Relaxed surfaces of PTe23Mg2Sn10In12 (Imm2)

Miller indices refer to the conventional cell with roughly a = 8.8 Å, b = 12.5 Å, c = 26.6 Å. A slab's termination, or an adsorbate's site, needn't be the most stable one. Unless it was free, the lattice is the bulk crystal's, which may come from another functional.

A (103) slab (24 In, 4 Mg, 2 P, 20 Sn and 46 Te atoms), relaxed in r2SCAN with the first 48 atoms held:
96
Lattice="12.4432 0 0 -6.2216 18.7762 0 0 0 24.0658" pbc="T T F"
Mg 6.222 6.262 9.943
Te 6.222 9.235 10.16
Sn 6.222 12.515 10.246
Te 3.091 0.035 10.311
Te 9.353 0.035 10.311
Te 0 3.149 10.332
In 3.128 3.149 10.333
In 9.316 3.149 10.333
In 0 6.268 10.29
Te 3.27 6.257 10.336
Te 9.173 6.257 10.336
Te 0 9.363 10.288
Sn 3.123 9.355 10.28
Sn 9.32 9.355 10.28
Te -3.09 12.523 10.317
Te 3.09 12.523 10.317
Sn -3.108 15.665 10.332
Te 0 15.678 10.344
Sn 3.108 15.665 10.332
Te 6.222 15.663 10.329
In 0 0.047 10.358
In 0 12.523 10.362
Te 6.222 3.292 10.476
Sn 6.222 0.034 10.637
P 6.222 0.003 13.441
Mg 6.222 2.764 13.446
Te 3.27 3.157 13.44
Te 9.173 3.157 13.44
Te 0 6.249 13.429
Te 6.222 6.251 13.431
Sn 6.222 9.326 13.44
Te -3.09 9.397 13.448
In 0 9.441 13.448
Te 3.09 9.397 13.448
In -3.085 12.524 13.444
Te 0 12.508 13.429
In 3.085 12.524 13.444
Te 0 0.016 13.454
Sn 3.337 0.025 13.463
Sn 9.106 0.025 13.463
In 0 3.11 13.452
In 3.129 6.276 13.455
In 9.314 6.276 13.455
Te 6.222 12.573 13.493
Te -3.131 15.649 13.478
Te 3.131 15.649 13.478
In 6.222 15.697 13.489
Sn 0 15.975 13.476
Te 0 18.559 6.931
Te 3.071 3.072 7.127
Te 9.372 3.072 7.127
In 0 9.377 7.14
Te 3.413 9.409 7.132
Te 9.03 9.409 7.132
Te 0 12.645 7.055
Te 6.222 12.651 7.143
Te -3.065 15.671 7.092
Te 3.065 15.671 7.092
Te 0 0.201 7.156
Te 0 6.174 7.252
In -3.107 12.541 7.327
In 3.107 12.541 7.327
Sn 6.222 15.614 7.329
In 3.201 -0.001 7.35
In 9.242 -0.001 7.35
In 0 3.19 7.425
Sn 6.222 3.49 7.402
P 6.222 6.117 7.375
Sn 3.388 6.238 7.353
Sn 9.056 6.238 7.353
Mg 6.222 8.738 7.399
In 0 15.68 7.388
Mg 6.222 0.035 16.066
Te 6.222 2.977 16.355
Sn 3.133 3.086 16.401
Sn 9.31 3.086 16.401
In 0 6.24 16.401
Sn 6.222 6.273 16.374
Sn 3.109 9.376 16.425
Sn 9.334 9.376 16.425
Sn 0 12.537 16.427
In 6.222 18.763 16.423
Te 0 3.069 16.541
Te 0 9.442 16.543
Te 6.222 9.451 16.537
In 6.222 12.624 16.452
In -3.103 15.664 16.472
In 3.103 15.664 16.472
Te 3.273 0.01 16.563
Te 9.171 0.01 16.563
Te 3.084 6.289 16.61
Te 9.359 6.289 16.61
Te 0 15.911 16.625
Te -3.138 12.613 16.653
Te 3.138 12.613 16.653
Te 6.222 15.714 16.775

A (103) slab (24 In, 4 Mg, 2 P, 20 Sn and 46 Te atoms), relaxed in r2SCAN with the first 48 atoms held:
96
Lattice="12.4432 0 0 -6.2216 18.7762 0 0 0 24.1487" pbc="T T F"
Sn 2.885 -0.001 10.69
Sn 9.558 -0.001 10.69
Mg 0 2.738 10.673
Te 2.952 3.131 10.667
In 6.222 3.085 10.678
Te 9.491 3.131 10.667
Te 0 6.226 10.657
Te 6.222 6.224 10.655
In 3.093 6.25 10.682
In 9.351 6.25 10.682
Sn 0 9.3 10.667
Te 3.131 9.371 10.675
In 6.222 9.416 10.674
Te 9.312 9.371 10.675
In -3.136 12.498 10.671
Te 0 12.547 10.72
In 3.136 12.498 10.671
Te 6.222 12.482 10.655
Te -3.091 15.624 10.704
Te 3.091 15.624 10.704
In 0 15.671 10.716
Sn 6.222 15.949 10.703
Te 0 18.767 10.681
P 6.222 18.754 10.668
Mg 6.222 18.762 13.429
Te 0 2.959 13.646
Sn 0 6.239 13.732
Sn 3.099 3.079 13.765
Te 6.222 3.087 13.773
Sn 9.345 3.079 13.765
Te 3.131 6.248 13.803
In 6.222 6.247 13.847
Te 9.312 6.248 13.803
Te 0 9.387 13.815
Sn 3.114 9.389 13.817
Te 6.222 9.402 13.83
Sn 9.33 9.389 13.817
Te -3.091 12.535 13.797
In 0 12.547 13.844
Te 3.091 12.535 13.797
In -3.128 15.649 13.818
Te 0 15.649 13.818
In 3.128 15.649 13.818
Te -3.27 18.757 13.821
In 0 18.768 13.775
Te 3.27 18.757 13.821
Te 6.222 15.793 13.961
Sn 6.222 12.534 14.123
Te 6.222 3.089 7.383
Te 3.143 0.037 7.518
Te 9.3 0.037 7.518
Te 2.927 6.189 7.52
Te 9.516 6.189 7.52
Te 6.222 9.372 7.461
Te -3.125 12.502 7.533
Te 3.125 12.502 7.533
In 6.222 6.246 7.614
Te 0 9.208 7.604
Te 0 15.681 7.601
Te 6.222 15.653 7.604
In 3.114 3.119 7.69
In 9.33 3.119 7.69
Te 0 3.201 7.694
Sn 3.118 9.311 7.687
Sn 9.325 9.311 7.687
Sn 0 12.536 7.733
In 6.222 12.477 7.739
Sn -3.11 15.615 7.729
Sn 3.11 15.615 7.729
In 6.222 0.073 7.776
Mg 0 6.197 7.805
Sn 0 0.012 7.965
Sn 0 3.002 16.72
In 6.222 3.092 16.715
In 0 9.442 16.742
P 6.222 12.466 16.742
Mg 6.222 15.126 16.717
In 3.122 6.225 16.765
In 9.321 6.225 16.765
Sn 6.222 9.795 16.831
Sn -3.319 12.569 16.794
Sn 3.319 12.569 16.794
In -3.169 18.769 16.821
In 3.169 18.769 16.821
Te 6.222 0.044 17.005
Te 3.154 3.142 17.017
Te 9.289 3.142 17.017
Te 6.222 6.073 17.003
Te 0 6.489 17.048
Te -3.076 9.314 16.956
Te 3.076 9.314 16.956
Te 0 12.414 16.958
Te -3.407 15.643 17.044
In 0 15.61 16.957
Te 3.407 15.643 17.044
Te 0 0.154 17.053

A (010) slab (24 In, 4 Mg, 2 P, 20 Sn and 46 Te atoms), relaxed in r2SCAN with the first 48 atoms held:
96
Lattice="8.8451 0 0 0 26.5717 0 0 0 23.8984" pbc="T T F"
Te 0 0.013 10.507
Te 4.423 0.003 10.507
In 2.212 2.179 10.507
In 6.633 2.179 10.507
Te 0 4.436 10.507
Te 4.423 4.387 10.507
Sn 2.166 6.722 10.507
Sn 6.679 6.722 10.507
Te 0 8.904 10.507
Te 4.423 9.103 10.507
Mg 2.475 11.361 10.507
Mg 6.37 11.361 10.507
Te 0 13.086 10.507
P 4.423 13.318 10.507
Sn 2.416 15.277 10.507
Sn 6.429 15.277 10.507
Te 4.423 17.7 10.507
Te 0 17.764 10.507
In 2.18 19.921 10.507
In 6.665 19.921 10.507
Te 0 22.21 10.507
Te 4.423 22.193 10.507
In 2.188 24.398 10.507
In 6.657 24.398 10.507
Sn 4.423 13.287 13.392
Te 2.194 11.087 13.458
Te 6.652 11.087 13.458
In 4.423 0.002 13.634
Te 2.237 2.221 13.597
Te 6.608 2.221 13.597
Sn 0 4.433 13.62
In 4.423 4.456 13.643
Te 2.21 6.666 13.638
Te 6.635 6.666 13.638
In 0 8.869 13.599
Sn 4.423 8.935 13.605
In 0 13.288 13.601
Te 2.185 15.507 13.638
Te 6.66 15.507 13.638
In 0 17.742 13.592
Sn 4.423 17.719 13.615
Te 2.212 19.952 13.597
Te 6.633 19.952 13.597
Sn 0 22.22 13.63
In 4.423 22.155 13.636
Sn 0 0.001 13.844
Te 2.229 24.373 13.777
Te 6.616 24.373 13.777
Te 2.34 2.166 7.314
Te 6.505 2.166 7.314
Te 2.262 6.521 7.317
Te 6.583 6.521 7.317
Te 2.195 15.618 7.296
Te 6.651 15.618 7.296
Te 2.325 24.46 7.29
Te 6.521 24.46 7.29
Te 2.177 20.034 7.362
Te 6.668 20.034 7.362
Sn 0 0.015 7.543
Sn 0 4.513 7.512
In 0 8.863 7.451
Sn 4.423 8.994 7.537
In 0 13.386 7.541
Sn 4.423 17.674 7.536
Sn 0 22.146 7.527
In 4.423 0.013 7.603
In 4.423 4.413 7.603
Te 2.239 11.15 7.583
Te 6.606 11.15 7.583
In 0 17.707 7.577
In 4.423 22.168 7.557
Sn 4.423 13.272 7.791
P 0 0.15 16.479
In 2.203 11.107 16.494
In 6.642 11.107 16.494
Mg 1.848 24.809 16.524
Mg 6.997 24.809 16.524
Sn 2.002 2.074 16.622
Sn 6.844 2.074 16.622
In 2.173 15.399 16.625
In 6.672 15.399 16.625
Sn 2.318 19.963 16.622
Sn 6.527 19.963 16.622
Te 4.423 22.04 16.641
Te 0 4.434 16.733
Te 4.423 4.572 16.678
In 2.251 6.688 16.662
In 6.594 6.688 16.662
Te 0 17.482 16.69
Te 4.423 17.664 16.731
Te 0 9.035 16.826
Te 4.423 9.07 16.77
Te 4.423 13.188 16.804
Te 0 22.603 16.791
Te 4.423 26.228 16.77
Te 0 13.164 16.9

A (011) slab (12 In, 2 Mg, 1 P, 10 Sn and 23 Te atoms), relaxed in r2SCAN with the first 16 atoms held:
48
Lattice="8.8451 0 0 4.4225 14.6705 0 0 0 24.6453" pbc="T T F"
Mg 1.947 3.534 10.8
Mg 6.898 3.534 10.8
In 4.423 10.621 10.888
Sn 8.845 10.609 10.919
Te 4.423 1.309 11.842
Te 8.845 1.489 11.758
Te 6.608 8.616 11.877
Te 11.083 8.616 11.877
Sn 8.845 6.502 12.596
In 4.423 6.591 12.785
Sn 6.679 14.003 12.767
Sn 11.011 14.003 12.767
Te 2.229 4.538 13.589
Te 6.616 4.538 13.589
Te 8.845 11.933 13.737
Te 4.423 11.888 13.758
In 6.582 11.212 7.136
In 11.108 11.212 7.136
In 4.423 4.368 7.249
Sn 8.845 4.328 7.631
Te 2.131 2.366 8.169
Te 6.715 2.366 8.169
Te 8.845 9.233 8.171
Te 4.423 9.316 8.27
In 4.423 0.019 9.036
Sn 8.845 0.258 9.088
Sn 6.834 7.181 9.224
Sn 10.856 7.181 9.224
Te 6.578 12.586 10.008
Te 11.112 12.586 10.008
P 8.845 5.356 10.128
Te 4.423 5.099 10.257
In 4.423 2.577 14.898
Sn 8.845 2.674 14.973
In 6.625 10.008 15.006
In 11.065 10.008 15.006
Te 4.423 7.955 15.492
Te 8.845 7.983 15.621
Te 2.13 0.727 15.687
Te 6.715 0.727 15.687
In 2.151 5.832 16.278
In 6.694 5.832 16.278
In 4.423 13.164 16.391
Sn 8.845 13.178 16.493
Te 4.423 4.312 17.327
Te 8.845 4.254 17.475
Te 6.573 11.53 17.504
Te 11.117 11.53 17.504

A (101) slab (24 In, 4 Mg, 2 P, 20 Sn and 46 Te atoms), relaxed in r2SCAN with the first 41 atoms held:
96
Lattice="12.4432 0 0 -6.2216 14.0026 0 0 0 31.1522" pbc="T T F"
Mg 6.222 13.65 11.541
Sn 0 4.147 12.712
Te 3.131 4.186 12.772
In 6.222 4.206 12.812
Te 9.312 4.186 12.772
Sn -3.337 11.208 12.78
Te 0 11.196 12.776
Sn 3.337 11.208 12.78
P 6.222 11.179 12.771
Te 0 1.175 14.102
Sn 6.222 8.686 14.055
Sn 3.099 1.335 14.155
Te 6.222 1.345 14.158
Sn 9.345 1.335 14.155
Te -3.091 8.395 14.202
In 0 8.442 14.191
Te 3.091 8.395 14.202
Mg 6.222 12.42 15.236
In 0 12.581 15.544
Te 0 5.65 15.591
In 3.136 5.584 15.569
Te 6.222 5.563 15.562
In 9.307 5.584 15.569
Te -3.27 12.591 15.59
Te 3.27 12.591 15.59
In 6.222 2.828 16.95
Sn 0 2.721 16.995
Te 3.131 2.789 16.971
Te 9.312 2.789 16.971
In -3.128 9.81 16.976
Te 0 9.809 16.976
In 3.128 9.81 16.976
Te 6.222 10.002 17.04
Te -3.091 7.015 18.349
Te 3.091 7.015 18.349
In 3.093 0 18.372
In 9.351 0 18.372
In 0 7.046 18.386
Te 0 13.967 18.36
Te 6.222 13.97 18.361
Sn 6.222 7.159 18.641
Te 6.222 8.426 7.133
Te 0 8.447 7.266
In -3.15 8.269 7.389
In 3.15 8.269 7.389
Te 3.206 5.445 8.486
Te 9.237 5.445 8.486
Sn 0 5.714 8.615
In -3.13 12.585 8.649
In 3.13 12.585 8.649
Te 0 12.751 8.569
In 6.222 5.922 8.673
Te 6.222 12.709 8.733
In 0 10.085 9.796
Te 0 2.647 10.048
Te -3.044 9.803 10.015
Te 3.044 9.803 10.015
Sn 6.222 10.077 10.011
Te 6.222 2.734 10.065
In 3.086 2.813 10.113
In 9.357 2.813 10.113
Te 0 6.946 11.298
Sn 3.113 6.934 11.279
Sn 9.33 6.934 11.279
In 0 13.971 11.292
Te -3.197 13.948 11.392
Te 3.197 13.948 11.392
Te 6.222 6.936 11.467
Te 0 4.267 19.683
In 0 11.196 19.826
Te -3.214 11.29 19.767
Te 3.214 11.29 19.767
Te 6.222 4.318 19.872
Mg 6.222 10.969 19.851
Sn 3.114 4.194 20.003
Sn 9.329 4.194 20.003
Sn 0 1.292 20.993
P 6.222 8.374 21.031
In 6.222 1.198 21.109
Te 3.137 1.404 21.139
Te 9.306 1.404 21.139
Te 0 8.469 21.207
Sn -3.302 8.292 21.348
Sn 3.302 8.292 21.348
Sn 6.222 6.037 22.33
Te 6.222 12.54 22.29
In 0 5.709 22.389
Te 3.109 5.59 22.647
Te 9.334 5.59 22.647
Sn -3.139 12.311 22.59
Sn 3.139 12.311 22.59
Te 0 12.437 22.555
Mg 6.222 9.851 23.176
Te -3.536 9.685 23.979
Te 3.536 9.685 23.979
In 0 9.679 24.128
